Cubic Mg4GeBr4 from first principles

Mg4GeBr4 was built from Ca4SiBr4 (P-43m; itself a randomly generated crystal) by replacing Si by Ge, then replacing Ca by Mg.

GPAW relaxed the cell in PBEsol, with GPAW's PBE PAW data sets, plane waves to 550 eV, Gaussian smearing of 0.02 eV. That geometry also served for the hybrid HSE06 (VASP). A copy was also relaxed with the machine-learned potential PET-OMat-S.

Computing times, on virtual CPUs of a shared server
Method | k-points | One run
PBEsol (GPAW) | 4×4×4 | 66 s on 2 CPUs
r2SCAN (VASP) | 4×4×4 | not given
HSE06 (VASP) | 2×2×2 | not given
PET-OMat-S | n/a | under 1 s on 1 CPU
One run is the wall time to compute the 9-atom cell from scratch, at fixed geometry with those k-points, plus any analysis of its bands, orbitals and charges, which differs between methods.

A machine-learned potential finds that this structure, once disturbed, distorts and gains at least 181 meV per atom. The formation energy's elemental references include the Br2 molecule.

The crystal is cubic (P-43m). Its primitive cell in fractional coordinates:
a, b, c = 6.395, 6.395, 6.395 Å; α, β, γ = 90°, 90°, 90°
Ge 0.5 0.5 0.5
Mg 0.2594 0.7406 0.2594
Mg 0.7406 0.2594 0.2594
Mg 0.7406 0.7406 0.7406
Mg 0.2594 0.2594 0.7406
Br 0 0 0
Br 0 0.5 0
Br 0.5 0 0
Br 0 0 0.5

Property | Method and value
Band gap (eV) | PBEsol gives 0.63, HSE06 gives 1.35
Formation energy (eV/atom) | PBEsol gives −0.815, PET-OMat-S gives −0.812
Volume per atom (Å³) | PBEsol gives 29.07, PET-OMat-S gives 30.35
Harmonic-mean electron mass (m_e) | PBEsol gives 0.102
Harmonic-mean hole mass (m_e) | PBEsol gives 0.30

In PBEsol the gap is direct; the valence edge is mainly Ge p and Br p; the conduction edge is mainly Mg s, Br s and Ge s.

At 0 K, PBEsol finds it unstable, with imaginary vibration at the zone centre (down to 70i cm⁻¹).